Relaxed structures from a DFT study of interstitial H in amorphous In-Ga-Zn oxide (In:Ga:Zn = 1:2:1)

They can include metastable forms and reference structures, such as a clean host or a free molecule. Learned potentials proposed many of the starting structures, and made any amorphous part.

A periodic cell (Ga36HIn18O99Zn18, charge +1), relaxed in r2SCAN:
172
Lattice="12.8631 0 0 0 12.8631 0 0 0 12.8631" pbc="T T T"
In 4.039 1.187 0.243
O 5.384 12.439 0.232
Ga 1.963 5.969 0.344
O 9.838 5.201 0.357
O 12.566 9.798 0.374
O 3.598 5.078 0.479
In 3.16 9.636 0.46
Zn 0.274 1.764 0.639
O 11.981 7.187 0.576
O 2.067 7.8 0.601
O 6.79 4.998 0.65
O 8.181 7.408 0.717
O 7.349 10.044 0.689
O 11.964 3.801 0.846
O 2.208 2.194 0.901
Ga 10.282 2.832 0.87
Ga 6.704 3.155 1.221
O 4.862 2.77 1.341
In 6.252 8.331 1.272
Ga 0.43 8.401 1.266
O 11.359 1.437 1.43
O 0.291 12.518 1.391
O 8.517 2.678 1.584
O 9.854 11.838 1.58
Ga 3.049 3.682 1.659
In 10.211 6.887 1.72
O 1.503 4.971 1.872
Ga 5.134 11.635 1.861
O 4.764 9.786 1.955
O 3.552 12.725 2.046
O 2.01 10.252 2.109
Ga 11.422 12.658 2.331
Ga 12.653 4.492 2.418
Ga 1.781 12.027 2.358
In 8.306 10.856 2.607
O 10.125 8.77 2.763
O 5.833 7.123 2.867
Zn 6.988 5.631 2.989
O 6.476 12.051 3.014
O 11.528 5.791 3.128
O 0.267 8.344 3.062
O 8.851 6.232 3.239
O 6.64 3.723 3.282
Zn 3.075 1.336 3.455
Zn 8.397 2.615 3.541
O 3.239 3.324 3.513
Ga 11.637 9.372 3.645
O 1.498 0.324 3.73
H 7.392 0.361 3.745
O 7.247 9.383 3.734
O 11.848 11.191 3.653
O 0.095 3.288 3.784
Zn 1.939 9.212 3.779
Zn 8.713 8.075 3.919
O 10.995 0.681 3.95
O 10.049 3.411 4.083
In 5.154 8.826 4.084
O 3.298 7.94 4.173
O 7.93 0.949 4.321
Ga 9.938 5.215 4.445
Ga 11.517 2.353 4.477
In 5.08 3.347 4.629
Zn 12.66 6.704 4.629
O 9.207 11.028 4.61
Zn 1.732 3.972 4.696
Zn 5.34 12.232 4.68
O 4.448 1.149 4.887
O 4.266 10.641 4.908
O 1.475 5.838 5.141
Ga 10.622 12.112 5.092
Zn 0.757 12.262 5.138
O 11.966 8.506 5.267
O 1.534 10.364 5.28
Ga 3.085 6.665 5.436
O 8.332 5.163 5.519
O 4.434 5.351 5.508
O 11.149 5.749 5.739
In 7.749 10.06 5.817
O 8.952 8.281 5.861
O 6.183 8.27 5.99
O 6.708 11.916 6.044
Ga 7.95 0.572 6.187
O 2.073 2.664 6.164
O 11.841 2.136 6.277
O 12.112 12.07 6.296
Ga 3.035 10.848 6.38
Ga 3.412 1.388 6.499
O 7.289 2.336 6.512
Zn 0.118 9.885 6.512
O 9.728 0.198 6.559
In 7.607 6.773 6.561
O 2.327 12.66 6.576
O 4.734 3.015 6.735
Zn 10.695 7.983 6.652
Zn 8.237 3.901 6.964
O 3.388 7.652 7.07
Ga 0.538 2.697 7.152
Ga 4.756 4.819 7.261
Ga 11.198 5.05 7.449
Ga 11.443 0.642 7.494
O 6.513 5.231 7.696
In 5.161 8.746 7.719
O 4.443 10.671 7.672
Ga 6.016 1.922 7.838
O 12.837 4.293 7.816
O 11.68 9.342 7.762
O 4.512 0.706 7.934
O 1.643 10.463 7.885
O 7.144 10.08 7.964
Ga 6.035 11.716 7.983
O 7.19 0.362 8.077
O 9.738 4.129 8.103
O 0.461 1.243 8.243
O 11.024 6.749 8.203
Ga 1.181 12.364 8.176
O 8.296 7.094 8.492
O 3.694 5.334 8.654
Ga 2.82 6.973 8.702
O 1.077 6.645 8.974
Zn 12.507 7.874 8.979
O 12.283 12.023 8.954
Zn 8.871 0.338 9.069
O 10.612 1.331 9.079
O 9.517 11.401 9.103
Ga 11.241 10.498 9.166
O 5.632 2.895 9.321
Ga 8.399 9.957 9.339
O 5.611 7.674 9.439
Ga 9.777 7.176 9.614
O 2.346 12.393 9.648
Ga 4.101 0.134 9.732
In 6.905 6.037 9.669
O 2.139 3.24 9.827
In 0.723 4.725 9.777
O 9.954 9.033 9.751
Zn 3.946 3.769 9.943
O 5.575 11.927 9.878
In 9.925 3.201 9.994
O 3.141 8.358 9.976
In 1.953 10.129 9.952
O 8.137 1.913 10.119
O 12.721 9.511 10.211
Zn 11.749 0.523 10.426
O 11.711 4.095 10.52
Zn 1.792 1.549 10.605
Ga 6.756 3.2 10.729
O 8.102 4.544 10.793
O 11.2 6.92 10.82
O 7.364 9.663 10.833
Ga 4.792 8.339 10.924
O 5.438 4.772 10.963
O 3.773 1.367 11.065
O 8.353 7.079 11.098
O 11.213 11.848 11.572
O 0.376 0.873 11.656
O 0.974 5.512 11.774
In 11.541 8.716 11.793
In 6.373 11.253 11.758
Ga 8.339 1.332 11.926
O 4.711 9.843 11.913
O 2.096 10.781 11.921
O 9.923 2.257 12.008
O 8.284 12.375 11.975
In 11.75 5.348 12.188
Ga 8.278 8.727 12.189
O 6.775 2.269 12.361
Ga 8.278 5.72 12.441
O 5.309 7.315 12.431
In 0.271 11.633 12.369
O 9.824 9.613 12.494
Ga 5.205 5.487 12.636
Ga 9.782 11.46 12.627

A periodic cell (Ga36HIn18O99Zn18, charge +1), relaxed in HSE06:
172
Lattice="12.8631 0 0 0 12.8631 0 0 0 12.8631" pbc="T T T"
O 5.366 12.43 0.224
In 4.055 1.193 0.25
Ga 1.951 5.973 0.334
O 9.821 5.267 0.35
In 3.137 9.646 0.431
O 12.568 9.79 0.363
O 3.583 5.075 0.46
Zn 0.273 1.737 0.636
O 6.774 5.015 0.63
O 11.975 7.186 0.586
O 2.059 7.804 0.591
O 8.147 7.431 0.711
O 7.334 10.053 0.698
O 2.218 2.183 0.907
Ga 10.272 2.801 0.882
O 11.911 3.814 0.854
Ga 6.703 3.175 1.191
In 6.218 8.343 1.238
O 4.869 2.782 1.32
Ga 0.425 8.401 1.265
O 0.275 12.497 1.411
O 11.362 1.435 1.46
O 8.502 2.699 1.579
Ga 3.041 3.683 1.644
O 9.841 11.824 1.618
In 10.208 6.885 1.735
Ga 5.117 11.629 1.849
O 1.494 4.968 1.852
O 4.748 9.79 1.934
O 3.544 12.728 2.039
O 2.026 10.263 2.09
Ga 11.416 12.647 2.349
Ga 12.643 4.506 2.398
Ga 1.779 12.028 2.364
In 8.264 10.894 2.631
O 10.161 8.745 2.785
O 5.846 7.167 2.857
Zn 6.984 5.66 2.971
O 6.454 12.066 2.999
O 11.532 5.798 3.132
O 0.29 8.37 3.058
O 6.612 3.757 3.284
O 8.85 6.248 3.256
Zn 3.055 1.327 3.455
Zn 8.359 2.652 3.533
O 3.236 3.32 3.496
H 7.35 0.392 3.718
O 0.097 3.29 3.744
Ga 11.66 9.356 3.669
O 11.836 11.181 3.711
O 1.5 0.283 3.759
Zn 1.97 9.224 3.763
O 7.25 9.412 3.766
Zn 8.724 8.103 3.926
O 11.02 0.676 3.967
O 10.034 3.427 4.038
In 5.171 8.835 4.086
O 3.321 7.955 4.198
O 7.874 0.982 4.298
Ga 11.505 2.379 4.417
Ga 9.933 5.219 4.454
In 5.059 3.359 4.614
Zn 12.659 6.668 4.646
O 9.189 11.053 4.627
Zn 1.727 3.96 4.681
Zn 5.338 12.238 4.679
O 4.436 1.158 4.879
O 4.267 10.643 4.897
O 1.492 5.828 5.134
Ga 10.619 12.11 5.106
Zn 0.724 12.232 5.173
O 11.994 8.466 5.278
O 1.546 10.362 5.286
Ga 3.092 6.661 5.433
O 8.349 5.185 5.545
O 4.432 5.348 5.499
O 11.16 5.706 5.745
In 7.757 10.07 5.833
O 8.96 8.294 5.875
O 6.19 8.274 6.008
O 6.711 11.926 6.036
Ga 7.918 0.594 6.157
O 11.821 2.262 6.226
O 2.074 2.661 6.173
Ga 3.056 10.868 6.378
O 12.067 12.139 6.369
O 9.698 0.274 6.515
Ga 3.42 1.387 6.492
O 7.291 2.348 6.522
Zn 0.214 9.767 6.534
In 7.616 6.79 6.569
O 2.335 12.661 6.583
O 4.741 3.023 6.713
Zn 10.707 7.986 6.671
Zn 8.227 3.922 6.984
O 3.384 7.626 7.08
Ga 0.544 2.699 7.151
Ga 4.764 4.819 7.248
Ga 11.376 0.804 7.369
Ga 11.198 5.022 7.457
O 4.489 10.669 7.641
O 6.508 5.251 7.692
In 5.137 8.736 7.71
Ga 6.021 1.926 7.831
O 11.74 9.312 7.763
O 4.527 0.726 7.922
O 12.828 4.261 7.859
O 1.703 10.454 7.877
O 7.203 10.11 7.961
Ga 6.067 11.708 7.983
O 7.2 0.363 8.069
O 0.354 1.182 8.15
O 9.756 4.075 8.106
O 10.998 6.721 8.209
Ga 1.186 12.357 8.184
O 8.287 7.061 8.496
O 3.712 5.324 8.648
Ga 2.812 6.948 8.71
Zn 8.896 0.329 9.025
O 1.087 6.567 8.984
Zn 12.485 7.759 9.043
O 10.646 1.289 9.054
O 9.617 11.406 9.077
Ga 11.312 10.451 9.163
O 12.547 11.828 9.244
O 5.653 2.899 9.314
Ga 8.45 10.004 9.341
O 5.601 7.707 9.438
Ga 9.748 7.177 9.621
O 2.383 12.456 9.622
Ga 4.133 0.149 9.719
In 6.875 6.053 9.666
O 9.968 9.028 9.722
O 2.141 3.197 9.832
In 0.727 4.67 9.812
Zn 3.95 3.753 9.923
In 1.858 10.123 9.944
O 5.594 11.933 9.868
In 9.949 3.171 9.995
O 3.104 8.357 9.964
O 8.167 1.919 10.106
O 12.724 9.346 10.237
Zn 11.801 0.454 10.384
O 11.704 4.082 10.537
Zn 1.848 1.497 10.646
Ga 6.777 3.22 10.714
O 8.095 4.573 10.781
O 11.148 6.903 10.839
O 7.411 9.725 10.831
O 5.436 4.784 10.949
Ga 4.74 8.341 10.912
O 3.822 1.362 11.08
O 8.31 7.11 11.093
O 11.195 11.896 11.649
O 0.392 0.87 11.673
O 0.944 5.497 11.787
In 11.521 8.687 11.823
In 6.362 11.261 11.752
Ga 8.335 1.333 11.908
O 4.703 9.841 11.91
O 2.06 10.777 11.892
O 9.905 2.266 12.019
O 8.271 12.384 12.003
In 11.722 5.342 12.189
Ga 8.266 8.749 12.191
O 6.787 2.287 12.337
Ga 8.262 5.755 12.429
O 5.265 7.32 12.419
In 0.251 11.636 12.378
O 9.819 9.62 12.487
Ga 5.188 5.493 12.617
Ga 9.763 11.464 12.659

A periodic cell (Ga36HIn18O99Zn18, charge +1), relaxed in r2SCAN:
172
Lattice="12.8631 0 0 0 12.8631 0 0 0 12.8631" pbc="T T T"
O 5.206 12.361 0.118
In 4.039 1.228 0.207
Ga 1.964 5.999 0.327
H 10.941 0.866 0.423
O 9.833 5.045 0.378
In 3.142 9.652 0.41
O 12.47 9.808 0.39
O 7.177 9.868 0.409
O 3.6 5.115 0.466
O 2.026 7.831 0.549
Zn 0.29 1.894 0.573
O 6.779 5.007 0.572
O 12.001 7.148 0.579
O 8.318 7.367 0.688
Ga 10.133 3.069 0.826
O 2.208 2.249 0.887
O 11.995 3.687 0.883
Ga 6.676 3.213 1.24
O 11.122 1.325 1.272
O 4.841 2.805 1.334
In 6.302 8.258 1.302
Ga 0.414 8.441 1.277
O 0.227 12.586 1.448
O 8.464 2.683 1.597
Ga 3.07 3.716 1.655
In 10.229 6.899 1.737
Ga 5.009 11.616 1.783
O 9.794 11.802 1.815
O 1.515 5.004 1.857
O 4.738 9.754 1.912
O 3.463 12.765 1.985
O 1.983 10.276 2.072
Ga 12.695 4.497 2.417
Ga 1.742 12.048 2.369
Ga 11.444 12.556 2.439
O 10.289 8.724 2.791
O 6.217 12.256 2.927
O 6.076 7.226 3.04
O 11.558 5.766 3.119
O 0.343 8.35 3.078
In 8.198 11.685 3.199
O 6.647 3.707 3.296
O 8.902 6.334 3.276
Zn 3.047 1.345 3.426
Zn 7.075 5.618 3.373
Zn 8.382 2.44 3.542
O 3.236 3.332 3.507
Ga 11.717 9.349 3.725
O 1.513 0.285 3.794
O 0.132 3.273 3.758
Zn 8.703 8.318 3.795
Zn 2.021 9.244 3.758
O 7.289 9.707 3.789
O 11.943 11.178 3.793
O 11.155 0.69 3.996
O 10.031 3.41 4.001
O 3.391 7.98 4.149
In 5.227 8.956 4.098
O 8.208 0.703 4.235
Ga 9.926 5.221 4.41
Ga 11.522 2.424 4.481
In 5.09 3.307 4.628
Zn 12.688 6.655 4.624
Zn 1.758 3.965 4.708
Zn 5.326 12.311 4.659
O 4.4 1.183 4.883
O 4.245 10.71 4.898
O 9.384 10.993 4.877
O 1.522 5.838 5.119
Zn 0.761 12.232 5.214
Ga 10.727 12.168 5.247
O 12.057 8.422 5.317
O 1.575 10.342 5.316
O 8.22 5.151 5.398
Ga 3.135 6.686 5.387
O 4.466 5.355 5.471
O 11.11 5.707 5.738
O 8.97 8.244 5.806
In 7.795 10.046 5.911
O 6.203 8.309 6.01
O 6.715 11.934 5.994
Ga 7.974 0.594 6.076
O 2.064 2.663 6.188
O 7.216 2.348 6.31
O 11.838 2.315 6.283
Ga 3.068 10.891 6.402
Ga 3.403 1.383 6.502
In 7.605 6.78 6.516
Zn 0.261 9.722 6.549
O 12.159 12.192 6.498
O 9.761 0.349 6.599
Zn 10.694 7.955 6.637
O 2.316 12.668 6.63
O 4.7 3.021 6.734
Zn 8.171 3.902 6.89
O 3.392 7.638 7.049
Ga 0.581 2.718 7.22
Ga 4.744 4.824 7.231
Ga 11.159 5.002 7.444
Ga 11.392 0.886 7.457
O 6.515 5.207 7.64
In 5.146 8.752 7.726
O 11.727 9.334 7.733
O 4.478 10.684 7.665
Ga 6.037 1.938 7.753
O 4.569 0.689 7.879
O 12.807 4.293 7.852
O 1.664 10.469 7.935
Ga 6.056 11.777 7.938
O 7.251 0.423 7.986
O 9.686 4.054 8.045
O 7.199 10.158 7.956
O 0.349 1.207 8.243
O 11.005 6.71 8.217
Ga 1.141 12.351 8.242
O 8.281 7.024 8.455
O 3.69 5.301 8.637
Ga 2.811 6.939 8.674
O 1.072 6.578 8.945
Zn 8.89 0.343 9.016
Zn 12.5 7.79 8.952
O 10.631 1.331 9.127
O 9.653 11.437 9.132
Ga 11.325 10.439 9.163
O 5.682 2.892 9.258
Ga 8.469 10.032 9.315
O 5.563 7.633 9.412
O 12.541 11.827 9.444
In 6.864 5.992 9.632
Ga 9.72 7.156 9.6
O 2.395 12.511 9.644
Ga 4.157 0.201 9.713
O 2.107 3.166 9.694
O 9.967 9.006 9.674
In 0.724 4.682 9.788
O 5.641 12.013 9.835
Zn 3.939 3.674 9.888
O 3.078 8.315 9.95
In 9.875 3.204 10.005
In 1.868 10.101 9.998
O 8.125 1.842 10.147
O 12.696 9.29 10.241
Zn 11.705 0.496 10.496
O 11.696 4.056 10.532
Zn 1.802 1.489 10.567
Ga 6.749 3.164 10.722
O 7.354 9.676 10.688
O 8.112 4.507 10.761
O 5.419 4.742 10.915
O 10.998 6.838 10.925
Ga 4.731 8.297 10.895
O 3.831 1.491 11.018
O 8.219 7.055 11.07
O 0.376 0.932 11.695
O 4.554 9.871 11.741
In 6.31 11.183 11.707
O 0.971 5.461 11.778
In 11.478 8.647 11.828
O 1.978 10.803 11.931
Ga 8.295 1.297 11.961
O 9.865 2.284 12.03
O 11.063 12.216 12.018
Ga 8.2 8.727 12.111
In 11.76 5.305 12.194
O 8.175 12.36 12.166
O 6.743 2.275 12.373
Ga 8.284 5.715 12.437
O 5.274 7.325 12.43
O 9.764 9.647 12.386
In 0.178 11.672 12.406
Ga 5.198 5.486 12.574
Ga 9.633 11.416 12.852

A periodic cell (Ga36HIn18O99Zn18, charge +1), relaxed in HSE06:
172
Lattice="12.8631 0 0 0 12.8631 0 0 0 12.8631" pbc="T T T"
O 5.219 12.356 0.12
In 4.055 1.219 0.21
Ga 1.954 5.991 0.326
H 10.939 0.867 0.417
O 9.825 5.053 0.37
In 3.121 9.647 0.404
O 7.151 9.848 0.395
O 12.476 9.794 0.378
O 3.588 5.105 0.451
Zn 0.287 1.89 0.563
O 6.767 5.012 0.561
O 11.968 7.151 0.584
O 2.014 7.823 0.554
O 8.311 7.365 0.689
Ga 10.123 3.073 0.814
O 2.216 2.235 0.875
O 11.975 3.691 0.883
Ga 6.678 3.22 1.226
O 11.121 1.323 1.262
O 4.848 2.802 1.318
In 6.27 8.253 1.276
Ga 0.396 8.421 1.269
O 0.22 12.571 1.454
O 8.462 2.717 1.609
Ga 3.063 3.705 1.637
In 10.211 6.894 1.748
O 1.505 4.987 1.844
Ga 5.014 11.604 1.777
O 9.777 11.811 1.815
O 4.729 9.752 1.897
O 3.472 12.763 1.973
O 1.999 10.292 2.063
Ga 12.683 4.496 2.411
Ga 1.747 12.056 2.36
Ga 11.433 12.556 2.437
O 10.296 8.71 2.8
O 6.224 12.234 2.921
O 6.07 7.247 3.019
O 11.552 5.764 3.118
O 0.349 8.37 3.066
In 8.199 11.703 3.215
O 6.622 3.726 3.306
O 8.9 6.335 3.292
Zn 3.061 1.333 3.419
Zn 7.068 5.635 3.353
Zn 8.372 2.456 3.55
O 3.231 3.328 3.488
Zn 2.034 9.25 3.745
Ga 11.724 9.347 3.72
O 1.521 0.28 3.787
O 0.115 3.279 3.756
Zn 8.713 8.331 3.811
O 7.289 9.714 3.815
O 11.918 11.176 3.79
O 11.148 0.693 3.99
O 10.02 3.416 4.037
In 5.24 8.961 4.098
O 8.188 0.716 4.242
O 3.407 7.994 4.169
Ga 9.919 5.226 4.43
Ga 11.513 2.425 4.482
In 5.06 3.327 4.614
Zn 12.679 6.645 4.632
Zn 1.751 3.958 4.697
Zn 5.346 12.319 4.658
O 4.404 1.194 4.879
O 4.264 10.714 4.889
O 9.368 11.017 4.884
O 1.528 5.838 5.102
Zn 0.781 12.234 5.22
Ga 10.731 12.17 5.24
O 12.066 8.424 5.31
O 1.592 10.345 5.318
O 8.232 5.178 5.43
Ga 3.133 6.684 5.381
O 4.453 5.349 5.468
O 11.118 5.7 5.747
O 8.97 8.262 5.824
In 7.794 10.056 5.914
O 6.203 8.303 6.022
O 6.724 11.941 6.002
Ga 7.983 0.595 6.086
O 2.076 2.672 6.2
O 11.852 2.303 6.276
O 7.256 2.34 6.366
Ga 3.087 10.901 6.387
Ga 3.416 1.391 6.499
In 7.616 6.799 6.533
Zn 0.281 9.717 6.55
O 12.159 12.192 6.481
O 9.767 0.347 6.605
Zn 10.707 7.966 6.64
O 2.335 12.668 6.627
O 4.73 3.026 6.714
Zn 8.178 3.92 6.909
O 3.38 7.619 7.055
Ga 0.582 2.713 7.214
Ga 4.757 4.823 7.223
Ga 11.405 0.879 7.451
Ga 11.166 5.003 7.455
O 6.51 5.235 7.648
O 4.498 10.669 7.642
In 5.121 8.732 7.713
O 11.754 9.319 7.738
Ga 6.047 1.929 7.766
O 4.564 0.71 7.887
O 12.804 4.273 7.87
O 1.681 10.475 7.943
Ga 6.072 11.755 7.947
O 7.244 0.402 8.006
O 7.227 10.164 7.951
O 9.705 4.051 8.058
O 0.361 1.196 8.223
O 10.998 6.708 8.22
Ga 1.164 12.35 8.246
O 8.282 7.01 8.467
O 3.696 5.297 8.623
Ga 2.798 6.918 8.674
Zn 8.912 0.347 8.989
O 1.069 6.552 8.967
Zn 12.489 7.764 8.982
O 10.651 1.329 9.125
O 9.675 11.435 9.133
Ga 11.334 10.429 9.151
O 5.689 2.896 9.261
Ga 8.481 10.046 9.317
O 5.559 7.655 9.411
O 12.555 11.81 9.428
In 6.856 6.011 9.635
Ga 9.715 7.163 9.603
O 2.401 12.522 9.645
Ga 4.161 0.195 9.71
O 9.967 9.007 9.662
O 2.109 3.18 9.757
In 0.711 4.664 9.809
O 5.624 11.987 9.832
Zn 3.945 3.687 9.881
O 3.06 8.304 9.944
In 9.884 3.198 10.003
In 1.837 10.078 9.993
O 8.14 1.857 10.133
O 12.682 9.28 10.248
Zn 11.72 0.466 10.486
O 11.68 4.072 10.545
Zn 1.826 1.476 10.591
Ga 6.764 3.182 10.712
O 7.373 9.7 10.69
O 8.112 4.524 10.753
O 5.427 4.759 10.905
O 10.992 6.855 10.928
Ga 4.706 8.295 10.89
O 3.845 1.462 11.034
O 8.207 7.066 11.075
O 0.38 0.913 11.698
In 6.298 11.172 11.703
O 0.942 5.471 11.789
In 11.459 8.656 11.833
O 4.54 9.858 11.75
Ga 8.291 1.294 11.937
O 1.954 10.78 11.915
O 9.853 2.283 12.03
O 11.071 12.198 12.02
Ga 8.195 8.731 12.113
In 11.741 5.32 12.196
O 8.173 12.363 12.158
O 6.762 2.292 12.359
Ga 8.278 5.724 12.433
O 5.247 7.318 12.422
O 9.756 9.653 12.391
In 0.176 11.663 12.42
Ga 5.187 5.483 12.565
Ga 9.627 11.424 12.85

A periodic cell (Ga36HIn18O99Zn18, charge -1), relaxed in r2SCAN:
172
Lattice="12.8631 0 0 0 12.8631 0 0 0 12.8631" pbc="T T T"
O 5.091 12.202 0.078
In 4.029 1.154 0.217
Ga 2.032 5.98 0.265
O 9.845 5.048 0.37
In 3.118 9.636 0.39
O 7.123 9.837 0.43
O 12.528 9.788 0.385
O 3.649 5.076 0.504
Zn 0.212 1.831 0.629
O 6.814 4.909 0.588
O 11.955 7.169 0.562
O 2.024 7.801 0.596
O 8.303 7.339 0.735
Ga 10.239 2.902 0.839
O 12.03 3.773 0.774
O 2.193 2.194 0.878
Ga 6.702 3.131 1.226
O 4.86 2.717 1.344
Ga 0.392 8.383 1.271
In 6.301 8.208 1.365
O 0.195 12.527 1.423
O 11.308 1.544 1.563
O 8.49 2.603 1.57
Ga 3.056 3.668 1.628
In 10.219 6.888 1.74
O 1.54 4.99 1.821
Ga 4.998 11.541 1.793
O 9.786 11.874 1.787
O 4.721 9.695 1.937
O 3.474 12.739 2.006
O 1.998 10.285 2.054
Ga 12.7 4.493 2.343
Ga 1.722 12.05 2.339
Ga 11.394 12.725 2.391
O 10.276 8.716 2.826
O 6.226 12.245 2.882
O 11.57 5.751 3.1
O 0.329 8.354 3.076
O 6.152 7.23 3.161
In 8.208 11.675 3.2
O 6.667 3.672 3.3
O 8.915 6.324 3.292
Zn 3.047 1.319 3.417
Zn 8.397 2.416 3.514
O 3.238 3.307 3.482
Zn 7.095 5.581 3.477
O 0.111 3.282 3.714
Zn 2.037 9.232 3.713
Ga 11.714 9.366 3.731
O 1.477 0.301 3.754
Zn 8.678 8.302 3.816
O 7.274 9.716 3.828
O 11.928 11.191 3.834
O 11.114 0.669 4.068
O 9.985 3.415 4.064
O 3.402 7.947 4.055
O 8.177 0.694 4.236
In 5.222 8.951 4.161
Ga 11.504 2.422 4.422
Ga 9.917 5.225 4.429
In 5.09 3.29 4.603
Zn 1.738 3.95 4.634
Zn 12.673 6.651 4.587
Zn 5.342 12.316 4.626
O 4.213 10.74 4.824
O 4.406 1.184 4.871
O 9.355 10.993 4.91
O 1.516 5.819 5.045
Zn 0.679 12.169 5.107
Ga 3.14 6.645 5.284
O 12.051 8.41 5.318
O 1.56 10.329 5.258
Ga 10.713 12.147 5.277
O 8.173 5.209 5.418
O 4.498 5.334 5.411
O 11.111 5.703 5.735
O 8.932 8.248 5.829
In 7.755 10.048 5.951
O 6.701 11.95 5.988
Ga 7.964 0.601 6.079
O 6.122 8.374 6.141
O 11.823 2.359 6.246
O 2.073 2.707 6.154
O 7.223 2.355 6.333
Ga 3.042 10.935 6.339
Ga 3.391 1.404 6.483
Zn 0.272 9.691 6.544
O 12.166 12.235 6.504
O 2.296 12.709 6.549
O 9.742 0.359 6.631
In 7.533 6.83 6.569
Zn 10.678 7.981 6.641
O 4.703 3.029 6.717
Zn 8.149 3.937 6.894
O 3.35 7.575 6.912
Ga 0.568 2.773 7.153
Ga 4.741 4.84 7.196
Ga 11.399 0.934 7.444
Ga 11.15 5.019 7.452
O 4.475 10.729 7.573
O 6.501 5.213 7.666
O 11.713 9.351 7.733
Ga 6.018 1.942 7.756
O 12.826 4.342 7.832
O 1.631 10.535 7.832
O 4.535 0.714 7.878
In 4.964 8.759 7.893
Ga 6.045 11.766 7.937
O 7.214 0.421 8
O 9.678 4.061 8.039
O 7.219 10.206 7.997
Ga 1.1 12.404 8.14
O 0.367 1.285 8.201
O 10.982 6.733 8.194
Ga 2.738 6.953 8.547
O 8.283 7.049 8.486
O 3.636 5.311 8.562
Zn 8.901 0.358 8.967
O 1.054 6.613 9.018
O 10.639 1.359 9.117
Zn 12.45 7.797 9.053
O 9.668 11.458 9.084
Ga 11.353 10.49 9.153
O 5.654 2.872 9.27
Ga 8.498 10.065 9.338
O 12.529 11.909 9.342
O 3.198 8.581 9.425
O 5.552 7.571 9.496
Ga 9.738 7.189 9.621
O 2.364 12.5 9.572
Ga 4.126 0.187 9.694
In 6.89 6.011 9.682
O 10 9.044 9.727
O 2.126 3.185 9.755
In 0.725 4.685 9.797
O 5.573 11.947 9.831
Zn 3.939 3.756 9.887
In 1.914 10.207 9.908
In 9.86 3.205 10.013
O 8.129 1.839 10.131
O 12.732 9.389 10.232
Zn 11.666 0.49 10.513
O 11.656 4.121 10.478
Zn 1.786 1.492 10.595
Ga 6.736 3.14 10.726
O 7.42 9.653 10.712
O 8.094 4.492 10.763
O 11.175 6.923 10.82
O 5.421 4.693 10.94
O 3.794 1.416 11.039
Ga 4.438 7.923 10.959
O 8.36 7.03 11.103
H 3.37 6.766 11.258
O 0.346 0.913 11.693
O 4.475 9.606 11.696
In 6.196 11.013 11.68
O 0.962 5.448 11.777
In 11.463 8.735 11.811
O 11.078 11.955 11.807
Ga 8.313 1.247 11.941
O 2.009 10.832 11.886
O 9.902 2.208 12.01
O 8.159 12.313 12.135
In 11.739 5.346 12.169
Ga 8.183 8.696 12.163
O 6.746 2.206 12.353
In 0.187 11.65 12.377
Ga 8.286 5.689 12.484
O 5.571 7.241 12.49
O 9.743 9.599 12.529
Ga 5.243 5.454 12.605
Ga 9.642 11.421 12.826
